Relaxed point defects in BaGeN2 (Cmce)

Each is one defect in a periodic cell, named by the atoms that it adds and removes. Nearby atoms may have rearranged, and its site needn't be the most stable one. Unless it was free, the lattice is the bulk crystal's, which may come from another functional.

N in place of one Ge atom (Ba12Ge11N25, charge -6, atomic moments summing to 0.7 μB), loosely relaxed in r2SCAN:
48
Lattice="5.8067 0 -7.7011 -2.9034 -5.9334 -7.7011 -2.9034 5.9334 -7.7011" pbc="T T T"
Ge -0.011 -0.646 -20.348
N -0.014 1.192 -20.315
N 0.047 -1.555 -18.772
N -1.14 1.598 -17.171
N 1.167 1.628 -17.171
N 0.021 0.913 -16.816
Ge -2.77 0.788 -16.504
Ba -0.034 -1.795 -16.218
N -2.854 -1.082 -16.25
Ba 2.912 -3.782 -14.934
N -2.79 1.185 -14.636
N 2.842 1.255 -14.624
Ge -2.901 -0.693 -14.352
Ge 2.889 -0.612 -14.373
Ba -0.035 2.085 -14.45
N 1.422 -1.445 -13.676
N -4.374 -1.518 -13.631
N 1.39 4.472 -13.563
N -1.492 -1.549 -13.518
Ge 0.009 -0.873 -12.59
Ba 0.164 -4.212 -12.07
N -0.105 0.956 -12.026
Ba -3.116 1.67 -11.997
Ba 2.898 2.01 -12.018
Ba 2.905 -2.254 -11.122
Ba -2.87 -2.172 -11.07
N 0.164 -1.859 -11.079
N -2.916 4.053 -11.148
Ba -0.101 3.783 -11.032
Ge -0.083 0.656 -10.032
N -1.212 -4.209 -9.659
N 4.35 1.832 -9.665
N -1.642 1.82 -9.574
N 1.425 1.842 -9.621
Ge 2.898 0.931 -8.895
Ge -3.004 0.849 -8.793
N -2.917 -1.019 -8.573
N 2.936 -0.965 -8.643
Ba 0.046 -1.965 -8.455
Ba -2.964 3.991 -8.41
N 2.877 1.279 -7.013
Ba 0.023 2.01 -7.039
Ge 2.915 -0.597 -6.747
N -1.462 -1.464 -5.962
N 1.451 -1.436 -5.987
Ge -0.006 -0.856 -4.947
N 0.029 0.97 -4.394
Ge 0.069 0.626 -2.408

Ba in place of one N atom (Ba13Ge12N23, charge +1), loosely relaxed in r2SCAN:
48
Lattice="5.8067 0 -7.7011 -2.9034 -5.9334 -7.7011 -2.9034 5.9334 -7.7011" pbc="T T T"
Ge -0.007 -0.583 -20.511
N 0.002 -1.213 -18.64
N -1.565 1.298 -17.674
N 1.549 1.31 -17.704
Ge 0.006 0.155 -17.312
Ge -2.9 0.61 -16.578
N -2.919 -1.238 -16.139
Ba -0.067 -2.277 -15.771
Ba 2.976 -3.935 -15.105
Ba 0.067 2.014 -14.859
N 2.824 1.144 -14.763
N -2.89 1.171 -14.734
Ge 2.871 -0.72 -14.372
Ge -2.932 -0.701 -14.313
N -4.37 -1.595 -13.569
N 1.465 4.255 -13.5
N 1.478 -1.557 -13.443
N -1.493 -1.458 -13.411
Ge 0.011 -0.685 -12.677
N 0.135 1.169 -12.254
Ba 2.881 2.333 -12.257
Ba -2.517 2.038 -12.177
Ba -0.439 -3.837 -12.085
Ba 2.867 -3.634 -11.699
Ba 2.896 -0.68 -11.113
Ba -3.074 -1.936 -11.007
Ba 0.121 3.965 -10.954
N 0.034 -1.193 -10.83
Ge 0.02 0.658 -10.389
N -1.501 -4.519 -9.632
N 4.305 1.406 -9.59
N -1.424 1.484 -9.616
N 1.463 1.441 -9.524
Ge -2.91 0.625 -8.914
Ge 2.888 0.67 -8.611
N -2.86 -1.245 -8.484
N 2.869 -1.21 -8.409
Ba 0.064 -2.073 -8.303
Ba -2.948 3.858 -8.342
Ba -0.162 2.008 -7.167
N 2.984 1.096 -6.785
Ge 2.937 -0.792 -6.512
N -1.494 -1.541 -5.802
N 1.445 -1.552 -5.734
Ge -0.029 -0.722 -5.005
N -0.156 1.142 -4.581
N -0.053 -1.229 -3.163
Ge -0.043 0.622 -2.738

Ba in place of one N atom (Ba13Ge12N23, charge +3), loosely relaxed in r2SCAN:
48
Lattice="5.8067 0 -7.7011 -2.9034 -5.9334 -7.7011 -2.9034 5.9334 -7.7011" pbc="T T T"
Ge 0 -0.559 -20.501
N 0.015 -1.398 -18.532
Ge 0.008 0.228 -17.803
N 1.46 1.288 -17.566
N -1.472 1.255 -17.545
Ge -2.908 0.554 -16.553
N -2.875 -1.271 -16.104
Ba -0.068 -2.183 -15.771
Ba 0.045 2.023 -14.875
N 2.815 1.136 -14.771
N -2.873 1.162 -14.738
Ge 2.875 -0.723 -14.351
Ge -2.918 -0.702 -14.28
N -4.379 -1.547 -13.524
N -1.481 -1.468 -13.4
N 1.46 -1.531 -13.447
N 1.465 4.329 -13.434
Ge 0.002 -0.681 -12.642
Ba 2.872 2.309 -12.312
N 0.114 1.174 -12.239
Ba -2.569 1.994 -12.162
Ba -0.458 -3.869 -12.085
Ba 2.773 -3.396 -11.97
Ba -3.033 -2.011 -10.993
Ba 2.907 -0.588 -11.037
Ba 0.052 3.894 -10.945
N 0.061 -1.205 -10.808
Ge 0.023 0.652 -10.37
N -1.46 -4.579 -9.667
N 4.32 1.42 -9.614
N -1.462 1.465 -9.643
N 1.449 1.451 -9.477
Ge -2.891 0.585 -8.893
Ge 2.91 0.72 -8.582
N -2.912 -1.265 -8.467
N 2.908 -1.165 -8.366
Ba 0.094 -2.062 -8.278
Ba -2.953 3.867 -8.331
Ba -2.805 -3.947 -7.511
Ba -0.152 2.002 -7.177
N 3.038 1.172 -6.77
Ge 2.942 -0.737 -6.488
N -1.511 -1.572 -5.778
N 1.453 -1.547 -5.749
Ge -0.03 -0.75 -5.002
N -0.139 1.112 -4.587
N -0.072 -1.267 -3.161
Ge -0.038 0.586 -2.75

Ba in place of one N atom (Ba13Ge12N23, charge +5), loosely relaxed in r2SCAN:
48
Lattice="5.8067 0 -7.7011 -2.9034 -5.9334 -7.7011 -2.9034 5.9334 -7.7011" pbc="T T T"
Ge 0.094 -1.036 -20.349
N 0.175 -1.324 -18.522
N -1.548 1.152 -18.087
Ge 0.061 0.377 -17.823
N 1.388 1.432 -17.304
Ge -2.808 0.628 -16.791
N -2.923 -1.17 -16.109
Ba -0.029 -2.157 -15.736
N -2.51 1.377 -15.075
Ba 0.18 2.033 -14.663
N 2.934 1.131 -14.617
Ge -2.808 -0.369 -14.404
Ge 2.88 -0.751 -14.258
N -4.483 -0.04 -13.493
N 1.409 -1.483 -13.371
N -1.614 -1.341 -13.392
N 1.513 4.206 -13.325
Ba 2.248 -3.954 -12.743
Ge -0.057 -0.664 -12.557
Ba -0.772 -3.825 -12.218
N 0.026 1.182 -12.138
Ba -2.711 1.992 -12.132
Ba 2.769 1.787 -11.938
Ba -2.938 -1.856 -10.911
Ba -0.044 3.892 -10.948
Ba 2.936 -1.696 -10.715
N -0.075 -1.227 -10.742
Ge -0.034 0.621 -10.303
N -1.442 -4.679 -9.9
N 4.325 1.39 -9.648
N -1.512 1.52 -9.612
N 1.411 1.297 -9.322
Ge -2.885 0.656 -8.749
Ge 2.996 0.639 -8.622
N -3.013 -1.195 -8.419
Ba -2.862 3.981 -8.306
Ba 0.242 -1.909 -8.15
N 3.037 -1.218 -8.233
Ba -2.501 -3.811 -7.846
Ba -0.164 2.046 -7.225
N 3.295 1.145 -6.782
Ge 3.028 -0.714 -6.421
N -1.508 -1.732 -5.812
N 1.522 -1.437 -5.663
Ge -0.1 -0.799 -5.013
N -0.299 1.056 -4.658
N -0.108 -1.324 -3.165
Ge -0.12 0.525 -2.841

Ba in place of one N atom (Ba13Ge12N23, charge -1), loosely relaxed in r2SCAN:
48
Lattice="5.8067 0 -7.7011 -2.9034 -5.9334 -7.7011 -2.9034 5.9334 -7.7011" pbc="T T T"
Ge -0.02 -0.582 -20.552
N -0.01 -1.153 -18.653
N 1.531 1.352 -17.563
N -1.513 1.398 -17.497
Ge 0.012 0.166 -17.261
Ge -2.887 0.616 -16.54
N -2.947 -1.246 -16.148
Ba -0.059 -2.297 -15.783
Ba 2.988 -3.99 -15.029
Ba 0.022 2.021 -14.854
N -2.893 1.138 -14.704
N 2.858 1.13 -14.729
Ge 2.888 -0.725 -14.356
Ge -2.965 -0.731 -14.298
N -4.377 -1.697 -13.582
N 1.465 4.181 -13.568
N 1.464 -1.532 -13.457
N -1.487 -1.49 -13.45
Ge -0.019 -0.67 -12.693
N 0.044 1.194 -12.289
Ba 2.861 2.273 -12.223
Ba -0.297 -3.849 -12.057
Ba -2.658 2.107 -12.124
Ba 2.874 -3.751 -11.778
Ba 2.916 -0.896 -11.088
Ba -3.053 -1.947 -11.03
Ba 0.097 4.018 -11.01
N -0.042 -1.154 -10.841
Ge -0.007 0.689 -10.429
N -1.484 -4.473 -9.6
N 4.309 1.412 -9.606
N -1.431 1.498 -9.599
N 1.46 1.467 -9.6
Ge -2.902 0.617 -8.882
Ge 2.863 0.671 -8.677
N -2.834 -1.259 -8.467
N 2.867 -1.205 -8.43
Ba -2.957 3.816 -8.356
Ba 0.053 -2.089 -8.332
Ba -0.141 2.003 -7.159
N 2.917 1.103 -6.857
Ge 2.96 -0.774 -6.538
N -1.454 -1.517 -5.806
N 1.448 -1.514 -5.772
Ge 0.004 -0.672 -5.004
N -0.119 1.193 -4.583
N 0.075 -1.168 -3.161
Ge -0.013 0.666 -2.737

Ba in place of one N atom (Ba13Ge12N23, charge -3, atomic moments summing to 1 μB), loosely relaxed in r2SCAN:
48
Lattice="5.8067 0 -7.7011 -2.9034 -5.9334 -7.7011 -2.9034 5.9334 -7.7011" pbc="T T T"
Ge 0.115 -0.674 -20.24
N 0.193 1.154 -19.866
N 0.112 -1.206 -18.423
Ge 0.055 0.675 -18.034
N -1.572 1.288 -17.412
N 1.388 1.683 -17.277
Ge -2.978 0.663 -16.371
N -3.002 -1.204 -16.052
Ba -0.068 -2.143 -15.926
N 2.414 -0.946 -15.882
Ba 2.438 -4.493 -14.717
N 2.809 1.57 -14.707
Ba -0.025 2.016 -14.633
N -2.791 1.101 -14.526
Ge -2.864 -0.768 -14.191
Ge 2.317 -0.242 -14.032
N 1.4 -2.48 -13.464
N -1.488 -1.703 -13.414
N -4.319 -1.564 -13.362
N 1.475 4.717 -13.42
Ge 0.226 -1.031 -13.023
N -0.072 1.732 -12.157
Ba -0.078 -4.1 -12.124
Ba 2.959 2.1 -12.053
Ba -2.74 2.063 -11.977
Ba 3.102 -2.101 -11.338
N 0.204 -1.055 -11.133
Ba 0.059 4.069 -10.998
Ba -2.796 -1.921 -10.848
Ge -0.014 0.759 -10.628
N -1.522 1.314 -9.661
N 1.404 1.461 -9.646
N 4.295 1.542 -9.623
N -1.52 -4.25 -9.289
Ba 0.798 -2.104 -8.981
Ge 2.847 0.653 -8.881
Ge -3.019 0.801 -8.727
N 3.166 -1.163 -8.48
Ba -2.901 3.944 -8.201
Ba -0.081 1.905 -7.146
N 2.641 1.103 -7.026
Ba -1.366 -2.191 -6.928
Ge 2.826 -0.716 -6.613
N 1.404 -1.57 -5.827
Ge -0.069 -0.528 -4.899
N 0.096 1.393 -4.4
N 0.261 -1.01 -3.014
Ge 0.066 0.812 -2.611

Ba in place of one N atom (Ba13Ge12N23, charge +2, atomic moments summing to 0.6 μB), loosely relaxed in r2SCAN:
48
Lattice="5.8067 0 -7.7011 -2.9034 -5.9334 -7.7011 -2.9034 5.9334 -7.7011" pbc="T T T"
Ge -0.003 -0.568 -20.524
N 0.009 -1.262 -18.627
N -1.525 1.287 -17.621
N 1.504 1.308 -17.639
Ge 0.002 0.184 -17.497
Ge -2.904 0.591 -16.565
N -2.882 -1.247 -16.128
Ba -0.064 -2.24 -15.762
Ba 2.983 -3.94 -15.148
Ba 0.066 2.012 -14.856
N 2.815 1.136 -14.759
N -2.881 1.166 -14.732
Ge 2.868 -0.727 -14.355
Ge -2.925 -0.704 -14.299
N -4.372 -1.582 -13.558
N 1.466 4.284 -13.483
N 1.472 -1.557 -13.429
N -1.483 -1.463 -13.41
Ge 0.007 -0.688 -12.656
Ba 2.885 2.325 -12.28
N 0.125 1.17 -12.244
Ba -2.529 2.019 -12.171
Ba -0.437 -3.854 -12.083
Ba 2.849 -3.536 -11.809
Ba 2.894 -0.63 -11.091
Ba -3.047 -1.969 -11.002
Ba 0.092 3.933 -10.953
N 0.034 -1.197 -10.814
Ge 0.018 0.656 -10.377
N -1.484 -4.545 -9.647
N 4.311 1.414 -9.603
N -1.448 1.474 -9.625
N 1.455 1.451 -9.506
Ge -2.908 0.61 -8.897
Ge 2.895 0.69 -8.605
N -2.91 -1.252 -8.474
N 2.882 -1.191 -8.396
Ba 0.076 -2.069 -8.286
Ba -2.949 3.863 -8.342
Ba -0.158 2.004 -7.169
N 2.998 1.129 -6.784
Ge 2.939 -0.768 -6.507
N -1.5 -1.56 -5.796
N 1.451 -1.553 -5.74
Ge -0.03 -0.737 -5.006
N -0.142 1.127 -4.585
N -0.064 -1.247 -3.165
Ge -0.042 0.606 -2.746

Ba in place of one N atom (Ba13Ge12N23, charge +4, atomic moments summing to 0.6 μB), loosely relaxed in r2SCAN:
48
Lattice="5.8067 0 -7.7011 -2.9034 -5.9334 -7.7011 -2.9034 5.9334 -7.7011" pbc="T T T"
Ge 0.324 -1.316 -20.436
N 0.184 -1.348 -18.509
N -1.539 1.151 -18.087
Ge 0.061 0.324 -17.801
N 1.37 1.431 -17.296
Ge -2.801 0.655 -16.786
N -2.942 -1.137 -16.101
Ba -0.028 -2.176 -15.725
N -2.478 1.413 -15.084
N 2.905 1.124 -14.594
Ba 0.198 2.076 -14.644
Ge -2.817 -0.326 -14.389
Ge 2.86 -0.761 -14.231
N -4.448 0.047 -13.462
N -1.597 -1.312 -13.406
N 1.425 -1.533 -13.321
N 1.521 4.423 -13.322
Ba 2.189 -4.393 -12.824
Ge -0.041 -0.647 -12.565
Ba -0.726 -3.731 -12.181
N 0.01 1.203 -12.148
Ba -2.714 2.024 -12.125
Ba 2.805 1.703 -11.913
Ba 0.047 3.928 -10.969
Ba -2.954 -1.851 -10.885
Ba 2.898 -1.934 -10.787
N -0.072 -1.199 -10.74
Ge -0.054 0.649 -10.311
N -1.438 -4.638 -9.882
N 4.354 1.403 -9.591
N -1.532 1.524 -9.595
N 1.388 1.347 -9.356
Ge 2.954 0.63 -8.677
Ge -2.911 0.666 -8.73
N -3.035 -1.186 -8.402
N 2.992 -1.22 -8.284
Ba -2.877 4.001 -8.333
Ba 0.235 -1.87 -8.152
Ba -2.453 -3.732 -7.81
Ba -0.179 2.082 -7.195
N 3.107 1.169 -6.829
Ge 2.973 -0.695 -6.454
N -1.487 -1.697 -5.827
N 1.508 -1.465 -5.661
Ge -0.092 -0.777 -5.005
N -0.258 1.076 -4.643
N -0.124 -1.302 -3.159
Ge -0.109 0.548 -2.822

Ba in place of one N atom (Ba13Ge12N23, charge -2, atomic moments summing to 0.5 μB), loosely relaxed in r2SCAN:
48
Lattice="5.8067 0 -7.7011 -2.9034 -5.9334 -7.7011 -2.9034 5.9334 -7.7011" pbc="T T T"
Ge 0.129 -0.623 -20.248
N 0.252 1.216 -19.893
N 0.082 -1.133 -18.429
Ge 0.07 0.75 -18.047
N -1.505 1.482 -17.352
N 1.462 1.663 -17.277
Ge -2.936 0.732 -16.388
N -2.952 -1.144 -16.075
Ba -0.023 -2.145 -15.952
N 2.567 -1.003 -15.861
Ba 2.332 -4.649 -14.798
N 2.852 1.568 -14.728
Ba -0.054 2.019 -14.721
N -2.797 1.148 -14.528
Ge -2.842 -0.723 -14.208
Ge 2.375 -0.203 -14.034
N 1.433 -2.548 -13.501
N -1.473 -1.666 -13.408
N -4.313 -1.523 -13.384
N 1.473 4.778 -13.448
Ge 0.294 -1.081 -13.07
N -0.031 1.757 -12.203
Ba -0.037 -4.116 -12.115
Ba 2.955 2.133 -12.069
Ba -2.67 2.054 -11.915
N 0.327 -1.069 -11.17
Ba 3.052 -2.04 -11.138
Ba 0.081 4.091 -11.01
Ba -2.824 -1.933 -10.919
Ge 0.061 0.757 -10.712
N -1.435 1.126 -9.655
N 1.407 1.496 -9.671
N 4.276 1.46 -9.65
N -1.513 -4.229 -9.319
Ge 2.792 0.617 -8.904
Ba 0.411 -1.888 -8.832
Ge -2.965 0.751 -8.733
N 2.985 -1.238 -8.492
Ba -2.919 3.928 -8.197
N 2.586 1.065 -7.054
Ba -0.074 1.965 -7.13
Ba -1.597 -2.427 -6.581
Ge 2.765 -0.745 -6.611
N 1.371 -1.599 -5.795
Ge -0.087 -0.573 -4.898
N 0.096 1.347 -4.43
N 0.265 -1.036 -2.996
Ge 0.081 0.788 -2.629

Ge in place of one N atom (Ba12Ge13N23, charge +1), loosely relaxed in r2SCAN:
48
Lattice="5.8067 0 -7.7011 -2.9034 -5.9334 -7.7011 -2.9034 5.9334 -7.7011" pbc="T T T"
Ge 0.012 -0.915 -20.402
N -0.048 -1.269 -18.487
Ge -0.183 0.576 -18.019
N 1.438 1.466 -17.717
N -1.398 1.348 -16.908
Ge -2.97 0.554 -16.393
N -2.947 -1.299 -16.032
Ba -0.127 -2.042 -15.848
N 2.781 1.296 -14.844
Ba 0.114 2.015 -14.757
N -3.153 1.083 -14.576
Ge 2.868 -0.554 -14.398
Ge -2.978 -0.764 -14.182
N 1.477 -1.33 -13.468
N -4.337 -1.786 -13.427
N -1.456 -1.421 -13.362
N 1.446 4.182 -13.433
Ge 2.819 -4.5 -12.559
Ge 0.023 -0.599 -12.606
N 0.067 1.246 -12.178
Ba -2.651 2.124 -12.183
Ba -0.204 -3.758 -12.058
Ba 2.874 1.929 -12.09
Ba -3.002 -2.021 -11.011
Ba 2.993 -1.827 -11.002
Ba 0.002 3.922 -10.946
N 0.057 -1.165 -10.774
Ge 0.029 0.679 -10.338
N -1.387 -4.599 -9.721
N 4.329 1.421 -9.723
N -1.459 1.535 -9.648
N 1.446 1.453 -9.41
Ge -2.972 0.715 -8.986
Ge 2.975 0.651 -8.728
N -3.042 -1.109 -8.524
N 2.96 -1.2 -8.37
Ba 0.201 -2.047 -8.252
Ba -2.884 3.934 -8.272
Ba -2.812 -3.644 -7.601
Ba -0.152 1.972 -7.143
N 3.218 1.14 -6.84
Ge 3.017 -0.728 -6.507
N -1.372 -1.272 -6.042
N 1.511 -1.468 -5.742
Ge 0.027 -0.623 -5.046
N 0.026 1.216 -4.588
N -0.042 -1.225 -3.211
Ge 0 0.605 -2.79

Ge in place of one N atom (Ba12Ge13N23, charge +3), loosely relaxed in r2SCAN:
48
Lattice="5.8067 0 -7.7011 -2.9034 -5.9334 -7.7011 -2.9034 5.9334 -7.7011" pbc="T T T"
Ge 0.009 -0.959 -20.599
N -0.072 -1.087 -18.638
Ge -0.062 0.599 -17.931
N 1.443 1.515 -17.534
N -1.476 1.507 -17.256
Ge -2.909 0.587 -16.477
N -2.78 -1.243 -16.078
Ba -0.042 -2.105 -15.784
N 2.855 1.249 -14.771
Ba 0.1 1.971 -14.771
N -2.982 1.156 -14.658
Ge 2.889 -0.598 -14.351
Ge -2.88 -0.703 -14.242
N 0.63 -4.875 -13.916
N -4.279 -1.721 -13.531
N 1.466 4.002 -13.52
N 1.473 -1.324 -13.434
N -1.448 -1.397 -13.325
Ge 2.127 -4.702 -12.853
Ge 0.031 -0.561 -12.585
N 0.009 1.289 -12.168
Ba 2.814 1.908 -12.167
Ba -2.768 2.095 -12.148
Ba -0.439 -3.593 -11.848
Ba 2.923 -2.025 -11.076
Ba -3.141 -1.927 -11.011
Ba 0.001 3.952 -10.982
N 0.078 -1.097 -10.74
Ge -0.026 0.733 -10.337
N -1.471 -4.67 -9.655
N 4.329 1.521 -9.629
N -1.484 1.586 -9.622
N 1.428 1.512 -9.405
Ge 2.921 0.588 -9.007
Ge -2.934 0.713 -8.901
N -3.043 -1.124 -8.5
Ba -2.866 3.901 -8.35
N 2.991 -1.093 -8.348
Ba 0.246 -1.96 -8.221
Ba -2.609 -3.603 -7.601
Ba -0.18 2.012 -7.106
Ge 3.078 -0.76 -6.462
N -1.398 -1.424 -5.976
N 1.506 -1.4 -5.762
Ge -0.018 -0.634 -5.036
N -0.108 1.212 -4.56
N -0.112 -1.229 -3.212
Ge -0.069 0.594 -2.772

Ge in place of one N atom (Ba12Ge13N23, charge +5), loosely relaxed in r2SCAN:
48
Lattice="5.8067 0 -7.7011 -2.9034 -5.9334 -7.7011 -2.9034 5.9334 -7.7011" pbc="T T T"
Ge 0.08 -0.614 -20.408
N 0.291 1.281 -20.089
N 0.031 -1.032 -18.559
Ge 0.076 0.751 -18.066
N -1.453 1.528 -17.315
N 1.512 1.55 -17.256
Ge -2.991 0.752 -16.592
N -2.937 -1.023 -16.086
Ba -0.256 -1.908 -15.962
Ba 2.393 -3.899 -15.384
Ba -0.05 2.085 -14.813
N 2.834 1.111 -14.63
N -3.255 1.298 -14.553
Ge 2.56 -0.679 -14.374
Ge -3.005 -0.595 -14.241
N -4.356 -1.567 -13.474
N -1.463 -1.249 -13.478
N 1.457 4.627 -13.464
N 1.416 -1.609 -13.388
Ge 0.009 -0.593 -12.608
N 0.121 1.244 -12.215
Ba 0.074 -3.843 -12.148
Ba 2.924 2.072 -12.134
Ba -2.391 2.014 -11.62
Ba -2.881 -1.998 -11.071
Ba 0.242 4.01 -10.983
Ba 2.956 -1.96 -10.883
N 0.083 -1.152 -10.803
Ge 0.135 0.689 -10.371
N 4.226 1.309 -9.85
N -1.511 -4.384 -9.721
N 1.451 1.701 -9.613
N -1.332 1.332 -9.419
Ge 2.769 0.682 -8.867
Ge -2.888 0.623 -8.783
Ba -0.032 -1.973 -8.358
N -2.988 -1.262 -8.413
N 2.843 -1.16 -8.443
Ba -2.918 3.93 -8.185
Ba -0.017 2.073 -7.121
N 2.793 1.232 -7.023
Ge 2.907 -0.608 -6.636
N 1.485 -1.619 -5.875
Ge -1.482 -3.554 -5.755
Ge 0.356 -0.677 -4.885
N 0.057 1.109 -4.632
N 0.113 -1.265 -3.144
Ge -0.015 0.617 -2.781

Ge in place of one N atom (Ba12Ge13N23, charge -1), loosely relaxed in r2SCAN:
48
Lattice="5.8067 0 -7.7011 -2.9034 -5.9334 -7.7011 -2.9034 5.9334 -7.7011" pbc="T T T"
Ge -0.013 -0.809 -20.434
N 0.022 -1.24 -18.499
Ge -0.02 0.675 -18.067
N 1.44 1.499 -17.224
N -1.429 1.457 -17.101
Ge -2.918 0.612 -16.458
N -2.923 -1.248 -16.084
Ba -0.094 -2.008 -15.915
Ba 2.91 -3.715 -15.233
Ba 0.069 2.01 -14.807
N 2.977 1.218 -14.674
N -3.005 1.138 -14.628
Ge 2.924 -0.626 -14.302
Ge -2.982 -0.713 -14.227
N -4.355 -1.726 -13.481
N 1.413 -1.337 -13.534
N 1.439 4.217 -13.512
N -1.482 -1.435 -13.404
Ge -0.013 -0.599 -12.644
Ge 2.778 -4.459 -12.525
N 0 1.241 -12.226
Ba -0.182 -3.772 -12.083
Ba 2.871 2.013 -12.102
Ba -2.82 2.113 -12.099
Ba -2.99 -2.01 -11.019
Ba 2.919 -1.884 -11.002
Ba 0.017 3.949 -11.005
N 0.019 -1.151 -10.795
Ge -0.004 0.701 -10.392
N -1.432 -4.557 -9.69
N 4.304 1.412 -9.704
N -1.454 1.535 -9.618
N 1.436 1.512 -9.57
Ge -2.889 0.691 -8.821
Ge 2.876 0.654 -8.788
N -2.889 -1.162 -8.457
N 2.905 -1.203 -8.41
Ba -2.921 3.888 -8.269
Ba 0.119 -2.06 -8.243
Ba -0.054 2.021 -7.141
N 2.9 1.169 -6.96
Ge 2.969 -0.694 -6.551
N -1.406 -1.447 -5.868
N 1.487 -1.473 -5.751
Ge 0.011 -0.653 -5.014
N -0.036 1.189 -4.584
N -0.012 -1.223 -3.168
Ge -0.021 0.613 -2.768

Ge in place of one N atom (Ba12Ge13N23, charge -3), loosely relaxed in r2SCAN:
48
Lattice="5.8067 0 -7.7011 -2.9034 -5.9334 -7.7011 -2.9034 5.9334 -7.7011" pbc="T T T"
Ge 0.044 -1.133 -20.411
Ge -0.15 1.102 -19.911
N 0.098 -2.045 -18.808
Ge -0.04 0.751 -17.558
N 1.538 1.891 -17.213
N -1.549 1.997 -17.128
Ge -2.865 0.849 -16.504
N -2.785 -1.037 -16.239
Ba -0.037 -2.059 -16.111
Ba 2.912 -3.771 -15.027
Ba 0.023 2.079 -14.765
N 2.971 1.204 -14.666
N -3.032 1.217 -14.624
Ge -2.938 -0.654 -14.357
Ge 2.898 -0.638 -14.342
N -4.291 -1.742 -13.731
N 1.436 4.148 -13.646
N -1.482 -1.415 -13.482
N 1.448 -1.406 -13.492
Ge -0.022 -0.607 -12.701
N -0.044 1.234 -12.245
Ba -0.161 -3.736 -12.072
Ba 2.878 1.61 -12.019
Ba -2.83 2.143 -12.047
Ba -3.047 -2.041 -11.073
Ba 0.155 3.954 -11.054
Ba 2.881 -2.012 -10.937
N -0.016 -1.139 -10.853
Ge -0.036 0.693 -10.416
N -1.471 -4.417 -9.671
N 4.365 1.364 -9.553
N -1.443 1.547 -9.609
N 1.407 1.446 -9.542
Ge -2.946 0.801 -8.823
Ge 2.867 0.642 -8.749
N -2.969 -1.098 -8.511
N 2.845 -1.19 -8.397
Ba 0.063 -1.898 -8.279
Ba -2.943 3.973 -8.324
Ba -0.069 2.057 -7.136
N 2.909 1.164 -6.916
Ge 2.969 -0.698 -6.537
N -1.44 -1.454 -5.844
N 1.48 -1.463 -5.727
Ge -0.001 -0.643 -5.005
N -0.019 1.208 -4.578
N -0.009 -1.176 -3.179
Ge 0.005 0.651 -2.74

Ge in place of one N atom (Ba12Ge13N23, charge +2, atomic moments summing to 0.6 μB), loosely relaxed in r2SCAN:
48
Lattice="5.8067 0 -7.7011 -2.9034 -5.9334 -7.7011 -2.9034 5.9334 -7.7011" pbc="T T T"
Ge 0.001 -0.968 -20.504
N -0.032 -1.169 -18.554
Ge -0.132 0.616 -18.032
N 1.416 1.515 -17.625
N -1.449 1.469 -17.11
Ge -2.928 0.572 -16.44
N -2.84 -1.268 -16.053
Ba -0.08 -2.072 -15.809
N 2.817 1.289 -14.805
Ba 0.094 1.979 -14.764
N -3.048 1.128 -14.627
Ge 2.877 -0.561 -14.383
Ge -2.922 -0.724 -14.212
N 0.695 -4.853 -14.084
N -4.3 -1.752 -13.485
N 1.459 4.012 -13.468
N 1.478 -1.285 -13.437
N -1.45 -1.393 -13.327
Ge 2.251 -4.675 -12.879
Ge 0.023 -0.564 -12.574
Ba -2.776 2.098 -12.163
N 0.019 1.284 -12.146
Ba 2.812 1.907 -12.145
Ba -0.377 -3.636 -11.9
Ba 2.941 -2.004 -11.073
Ba -3.087 -1.968 -11.014
Ba -0.019 3.945 -10.972
N 0.082 -1.112 -10.733
Ge -0.015 0.72 -10.314
N -1.446 -4.684 -9.688
N 4.321 1.504 -9.696
N -1.489 1.582 -9.627
N 1.434 1.483 -9.354
Ge 2.964 0.617 -8.903
Ge -2.985 0.739 -8.947
N -3.071 -1.089 -8.52
N 3.006 -1.111 -8.336
Ba -2.872 3.937 -8.315
Ba 0.26 -1.987 -8.22
Ba -2.687 -3.586 -7.636
Ba -0.184 2.009 -7.115
Ge 3.104 -0.741 -6.446
N -1.39 -1.355 -6.023
N 1.521 -1.395 -5.757
Ge -0.004 -0.626 -5.052
N -0.07 1.213 -4.573
N -0.115 -1.236 -3.226
Ge -0.054 0.586 -2.789

Ge in place of one N atom (Ba12Ge13N23, charge +4, atomic moments summing to 0.6 μB), loosely relaxed in r2SCAN:
48
Lattice="5.8067 0 -7.7011 -2.9034 -5.9334 -7.7011 -2.9034 5.9334 -7.7011" pbc="T T T"
Ge 0.054 -0.66 -20.415
N 0.26 1.228 -20.102
N 0.014 -1.073 -18.561
Ge 0.063 0.72 -18.087
N -1.449 1.503 -17.309
N 1.505 1.52 -17.295
Ge -2.977 0.727 -16.566
N -2.922 -1.06 -16.082
Ba -0.221 -1.869 -15.941
Ba 2.411 -3.859 -15.388
Ba -0.021 2.094 -14.81
N 2.791 1.175 -14.653
N -3.243 1.246 -14.543
Ge 2.803 -0.659 -14.269
Ge -2.986 -0.638 -14.232
N -4.36 -1.587 -13.474
N 1.431 4.597 -13.486
N 1.453 -1.553 -13.438
N -1.446 -1.272 -13.448
Ge 0.053 -0.59 -12.618
N 0.109 1.254 -12.212
Ba 0.064 -3.838 -12.15
Ba 2.932 2.054 -12.127
Ba -2.395 2.049 -11.615
Ba -2.876 -1.995 -11.055
Ba 0.204 4.052 -11.001
Ba 2.951 -1.961 -10.92
N 0.1 -1.146 -10.801
Ge 0.128 0.695 -10.367
N 4.246 1.326 -9.838
N -1.498 -4.416 -9.693
N 1.453 1.7 -9.614
N -1.346 1.348 -9.427
Ge 2.782 0.689 -8.872
Ge -2.903 0.623 -8.762
N -2.903 -1.245 -8.373
N 2.828 -1.153 -8.446
Ba -0.023 -1.977 -8.321
Ba -2.929 3.938 -8.202
Ba -0.023 2.059 -7.124
N 2.813 1.242 -7.028
Ge 2.861 -0.606 -6.628
N 1.446 -1.563 -5.827
Ge -1.489 -3.607 -5.748
Ge 0.106 -0.659 -4.996
N 0.101 1.178 -4.613
N 0.024 -1.25 -3.192
Ge 0.001 0.615 -2.806
